Relaxed structures: Pnma Ca2Ge(001) on P-3m1 SrMg2As2(10-11)

4 cells of Ca2Ge(001) on 4 of SrMg2As2(10-11), with [1-10] along [1-210]; the film is strained by +4.4% and −4.6% in the plane and +0.6% along its normal. The learned potential PET-MAD placed the film on the substrate, for up to three pairs of terminations. DFT then relaxed up to 6 Å on each side of the interface, with the rest of the substrate held and the rest of the film rigid, and the same atoms of each slab alone.

The interface (48 As, 80 Ca, 40 Ge, 48 Mg and 24 Sr atoms), relaxed in r2SCAN+rVV10:
240
Lattice="-8.804 0 0 0 -16.6283 0 0 0 56" pbc="T T F"
Mg -6.604 -12.337 7.38
Mg -2.203 -12.337 7.38
Mg -4.404 -4.022 7.38
Mg -0.002 -4.022 7.38
As -4.403 -11.034 7.792
As -0.001 -11.034 7.792
As -6.604 -2.72 7.792
As -2.202 -2.72 7.792
Sr -6.605 -8.696 8.059
Sr -2.203 -8.696 8.059
Sr -4.404 -0.382 8.059
Sr -0.002 -0.382 8.059
As -6.605 -14.768 8.292
As -2.203 -14.768 8.292
As -4.404 -6.454 8.292
As -0.002 -6.454 8.292
Mg -4.403 -13.527 9.13
Mg -0.001 -13.527 9.13
Mg -6.604 -5.213 9.13
Mg -2.202 -5.213 9.13
Mg -4.402 -10.618 10.438
Mg -0.001 -10.618 10.438
Mg -6.604 -2.304 10.438
Mg -2.201 -2.304 10.438
As -6.605 -9.298 11.185
As -2.203 -9.298 11.185
As -4.404 -0.984 11.185
As -0.002 -0.984 11.185
Sr -6.605 -15.301 11.459
Sr -2.203 -15.301 11.459
Sr -4.404 -6.987 11.459
Sr -0.002 -6.987 11.459
As -4.403 -13.004 11.728
As -0.001 -13.004 11.728
As -6.604 -4.689 11.728
As -2.202 -4.689 11.728
Mg -6.603 -11.701 12.449
Mg -2.201 -11.701 12.449
Mg -4.402 -3.387 12.449
Mg 0 -3.387 12.449
Mg -6.603 -8.849 13.837
Mg -2.201 -8.849 13.837
Mg -4.402 -0.535 13.837
Mg 0 -0.535 13.837
As -6.603 -15.864 14.597
As -2.201 -15.864 14.597
As -4.402 -7.549 14.597
As 0 -7.549 14.597
Sr -4.402 -13.558 14.837
Sr 0 -13.558 14.837
Sr -6.603 -5.244 14.837
Sr -2.201 -5.244 14.837
As -6.603 -11.253 15.077
As -2.201 -11.253 15.077
As -4.402 -2.938 15.077
As 0 -2.938 15.077
Mg -4.402 -9.953 15.837
Mg 0 -9.953 15.837
Mg -6.603 -1.639 15.837
Mg -2.201 -1.639 15.837
Mg -6.603 -15.415 17.225
Mg -2.201 -15.415 17.225
Mg -4.402 -7.101 17.225
Mg 0 -7.101 17.225
As -4.402 -14.116 17.984
As 0 -14.116 17.984
As -6.603 -5.801 17.984
As -2.201 -5.801 17.984
Sr -6.603 -11.81 18.225
Sr -2.201 -11.81 18.225
Sr -4.402 -3.496 18.225
Sr 0 -3.496 18.225
As -4.402 -9.505 18.465
As 0 -9.505 18.465
As -6.603 -1.19 18.465
As -2.201 -1.19 18.465
Mg -4.402 -16.52 19.225
Mg 0 -16.52 19.225
Mg -6.603 -8.205 19.225
Mg -2.201 -8.205 19.225
Mg -4.402 -13.667 20.613
Mg 0 -13.667 20.613
Mg -6.603 -5.353 20.613
Mg -2.201 -5.353 20.613
As -6.621 -12.357 21.346
As -4.403 -4.048 21.344
As -2.168 -12.38 21.408
As -0.005 -4.06 21.391
Sr -4.375 -10.097 21.614
Sr -0.008 -10.068 21.646
Sr -6.623 -1.766 21.622
Sr -2.194 -1.735 21.587
As -4.367 -16.073 21.796
As -0.021 -16.095 21.866
As -6.599 -7.779 21.876
As -2.207 -7.762 21.864
Mg -6.611 -14.819 22.478
Mg -0.005 -6.49 22.596
Mg -4.408 -6.447 22.608
Mg -2.168 -14.747 22.671
Mg -6.653 -11.967 23.975
Mg -4.293 -3.566 23.951
Mg -0.158 -3.518 23.99
Mg -2.084 -11.945 24.08
As -4.331 -10.669 24.676
Sr -4.35 -0.019 24.743
As -6.609 -2.317 24.838
As -2.262 -2.232 24.847
As -6.514 -14.482 25.012
Sr -6.497 -8.481 24.997
Sr -2.305 -8.32 25.047
Sr -0.008 -16.574 25.199
As -8.776 -10.697 25.165
As -0.033 -6.072 25.216
As -4.387 -5.976 25.244
Mg -6.615 -4.858 25.182
As -2.218 -14.286 25.41
Mg -4.574 -13.01 25.809
Mg -2.179 -4.591 26.167
Mg -8.215 -13.18 26.485
Ca -2.976 -11.015 27.511
Ca -7.595 -2.639 27.713
Ca -5.576 -15.245 27.852
Ca -0.561 -6.778 28.031
Ca -5.682 -6.446 28.18
Ca -3.83 -2.348 28.154
Ca -1.913 -14.745 28.324
Ge -5.779 -12.287 28.26
Ca -8.268 -10.426 28.263
Ge -3.176 -8.159 28.256
Ge -8.167 -16.281 28.4
Ge -1.32 -3.907 28.581
Ca -5.161 -9.722 29.767
Ca -7.694 -13.77 29.905
Ca -3.115 -5.596 29.911
Ca -1.1 -1.318 29.893
Ge -3.67 -16.431 30.017
Ge -1.363 -12.143 29.976
Ge -5.677 -3.902 29.961
Ge -7.619 -8.047 30.096
Ca -4.246 -13.218 30.725
Ca -1.871 -9.098 30.734
Ca -6.472 -0.746 30.725
Ca -8.502 -4.822 30.812
Ca -3.096 -2.863 32.008
Ca -0.857 -15.318 32.087
Ca -7.429 -11.058 32.054
Ca -5.276 -7.042 32.085
Ge -6.757 -14.372 32.667
Ge -4.556 -10.215 32.667
Ge -2.355 -6.058 32.667
Ge -0.154 -1.901 32.667
Ca -4.134 -15.995 32.971
Ca -1.933 -11.838 32.971
Ca -8.536 -7.681 32.971
Ca -6.335 -3.524 32.971
Ca -5.043 -12.675 34.322
Ca -2.842 -8.518 34.322
Ca -0.641 -4.361 34.322
Ca -7.244 -0.204 34.322
Ge -2.42 -14.301 34.623
Ge -0.219 -10.144 34.623
Ge -6.822 -5.987 34.623
Ge -4.621 -1.83 34.623
Ca -8.309 -13.387 35.237
Ca -6.108 -9.23 35.237
Ca -3.907 -5.073 35.237
Ca -1.706 -0.915 35.237
Ca -5.005 -15.467 36.578
Ca -2.804 -11.31 36.578
Ca -0.603 -7.153 36.578
Ca -7.206 -2.996 36.578
Ge -7.92 -16.379 37.194
Ge -5.719 -12.222 37.194
Ge -3.518 -8.065 37.194
Ge -1.317 -3.908 37.194
Ca -1.738 -14.751 37.494
Ca -8.341 -10.594 37.494
Ca -6.14 -6.437 37.494
Ca -3.939 -2.28 37.494
Ca -7.435 -13.916 38.846
Ca -5.234 -9.759 38.846
Ca -3.033 -5.601 38.846
Ca -0.832 -1.444 38.846
Ge -3.454 -16.449 39.148
Ge -1.253 -12.292 39.148
Ge -7.856 -8.135 39.148
Ge -5.655 -3.978 39.148
Ca -4.169 -13.205 39.765
Ca -1.968 -9.048 39.765
Ca -8.571 -4.891 39.765
Ca -6.37 -0.734 39.765
Ca -0.868 -15.28 41.103
Ca -7.471 -11.123 41.103
Ca -5.27 -6.965 41.103
Ca -3.069 -2.808 41.103
Ge -6.757 -14.372 41.718
Ge -4.556 -10.215 41.718
Ge -2.355 -6.058 41.718
Ge -0.154 -1.901 41.718
Ca -4.134 -15.995 42.022
Ca -1.933 -11.838 42.022
Ca -8.536 -7.681 42.022
Ca -6.335 -3.524 42.022
Ca -5.043 -12.675 43.373
Ca -2.842 -8.518 43.373
Ca -0.641 -4.361 43.373
Ca -7.244 -0.204 43.373
Ge -2.42 -14.301 43.673
Ge -0.219 -10.144 43.673
Ge -6.822 -5.987 43.673
Ge -4.621 -1.83 43.673
Ca -8.328 -13.356 44.292
Ca -6.127 -9.199 44.292
Ca -3.926 -5.042 44.292
Ca -1.725 -0.885 44.292
Ca -5.019 -15.455 45.627
Ca -2.818 -11.298 45.627
Ca -0.617 -7.141 45.627
Ca -7.22 -2.983 45.627
Ge -7.89 -16.444 46.351
Ge -5.689 -12.287 46.351
Ge -3.487 -8.13 46.351
Ge -1.287 -3.973 46.351
Ca -1.647 -14.808 46.483
Ca -8.25 -10.65 46.483
Ca -6.049 -6.493 46.483
Ca -3.848 -2.336 46.483
Ge -3.498 -16.411 48.006
Ca -7.596 -13.847 48.022
Ge -1.297 -12.254 48.006
Ca -5.395 -9.69 48.022
Ge -7.9 -8.097 48.006
Ca -3.194 -5.533 48.022
Ge -5.699 -3.94 48.006
Ca -0.993 -1.376 48.022
Ca -3.792 -13.504 48.658
Ca -1.591 -9.347 48.658
Ca -8.194 -5.19 48.658
Ca -5.994 -1.032 48.658

The strained slab of Pnma Ca2Ge(001) alone (80 Ca and 40 Ge atoms), relaxed in r2SCAN+rVV10:
120
Lattice="-8.804 0 0 0 -16.6283 0 0 0 34.56" pbc="T T F"
Ca -5.36 -15.171 6.812
Ca -3.159 -11.015 6.814
Ca -0.958 -6.858 6.814
Ca -7.56 -2.701 6.814
Ge -7.87 -16.438 7.441
Ca -1.583 -14.818 7.429
Ge -5.67 -12.281 7.442
Ca -8.187 -10.66 7.43
Ge -3.469 -8.124 7.441
Ca -5.986 -6.503 7.43
Ge -1.267 -3.967 7.441
Ca -3.784 -2.345 7.429
Ca -7.526 -13.88 8.966
Ca -5.325 -9.723 8.965
Ca -3.124 -5.565 8.965
Ca -0.921 -1.409 8.965
Ge -3.467 -16.383 9.105
Ge -1.268 -12.225 9.104
Ge -7.871 -8.068 9.104
Ge -5.669 -3.91 9.103
Ca -4.138 -13.238 9.811
Ca -1.938 -9.08 9.811
Ca -8.541 -4.923 9.811
Ca -6.338 -0.766 9.81
Ca -0.842 -15.338 11.186
Ca -7.444 -11.18 11.186
Ca -5.243 -7.024 11.186
Ca -3.042 -2.865 11.185
Ge -6.749 -14.385 11.78
Ge -4.548 -10.228 11.78
Ge -2.347 -6.071 11.78
Ge -0.146 -1.914 11.78
Ca -4.126 -16.008 12.085
Ca -1.925 -11.851 12.085
Ca -8.528 -7.694 12.085
Ca -6.327 -3.537 12.085
Ca -5.035 -12.688 13.435
Ca -2.834 -8.53 13.435
Ca -0.633 -4.373 13.435
Ca -7.236 -0.216 13.435
Ge -2.412 -14.313 13.736
Ge -0.211 -10.156 13.736
Ge -6.814 -5.999 13.736
Ge -4.613 -1.842 13.736
Ca -8.301 -13.399 14.35
Ca -6.1 -9.242 14.35
Ca -3.899 -5.085 14.35
Ca -1.698 -0.928 14.35
Ca -4.997 -15.48 15.691
Ca -2.796 -11.323 15.691
Ca -0.595 -7.166 15.691
Ca -7.198 -3.009 15.691
Ge -7.912 -16.392 16.307
Ge -5.711 -12.235 16.307
Ge -3.51 -8.078 16.307
Ge -1.309 -3.921 16.307
Ca -1.73 -14.764 16.608
Ca -8.333 -10.607 16.608
Ca -6.132 -6.45 16.608
Ca -3.931 -2.293 16.608
Ca -7.427 -13.928 17.96
Ca -5.226 -9.771 17.96
Ca -3.025 -5.614 17.96
Ca -0.824 -1.457 17.96
Ge -3.446 -16.462 18.262
Ge -1.245 -12.305 18.262
Ge -7.848 -8.148 18.262
Ge -5.647 -3.991 18.262
Ca -4.161 -13.218 18.878
Ca -1.96 -9.061 18.878
Ca -8.563 -4.904 18.878
Ca -6.362 -0.747 18.878
Ca -0.86 -15.292 20.217
Ca -7.463 -11.135 20.217
Ca -5.262 -6.978 20.217
Ca -3.061 -2.821 20.217
Ge -6.749 -14.385 20.832
Ge -4.548 -10.228 20.832
Ge -2.347 -6.071 20.832
Ge -0.146 -1.914 20.832
Ca -4.126 -16.008 21.136
Ca -1.925 -11.851 21.136
Ca -8.528 -7.694 21.136
Ca -6.327 -3.537 21.136
Ca -5.035 -12.688 22.486
Ca -2.834 -8.53 22.486
Ca -0.633 -4.373 22.486
Ca -7.236 -0.216 22.486
Ge -2.412 -14.313 22.787
Ge -0.211 -10.156 22.787
Ge -6.814 -5.999 22.787
Ge -4.613 -1.842 22.787
Ca -8.32 -13.369 23.406
Ca -6.119 -9.211 23.406
Ca -3.918 -5.054 23.406
Ca -1.717 -0.897 23.406
Ca -5.011 -15.467 24.741
Ca -2.81 -11.31 24.741
Ca -0.609 -7.153 24.741
Ca -7.212 -2.996 24.741
Ge -7.882 -16.457 25.464
Ge -5.681 -12.3 25.464
Ge -3.48 -8.143 25.464
Ge -1.279 -3.986 25.464
Ca -1.639 -14.82 25.597
Ca -8.242 -10.663 25.597
Ca -6.041 -6.506 25.597
Ca -3.84 -2.349 25.597
Ge -3.49 -16.424 27.119
Ca -7.588 -13.86 27.135
Ge -1.289 -12.267 27.119
Ca -5.387 -9.703 27.135
Ge -7.892 -8.11 27.119
Ca -3.186 -5.546 27.135
Ge -5.691 -3.953 27.119
Ca -0.985 -1.389 27.135
Ca -3.785 -13.517 27.771
Ca -1.584 -9.359 27.771
Ca -8.187 -5.202 27.771
Ca -5.986 -1.045 27.771
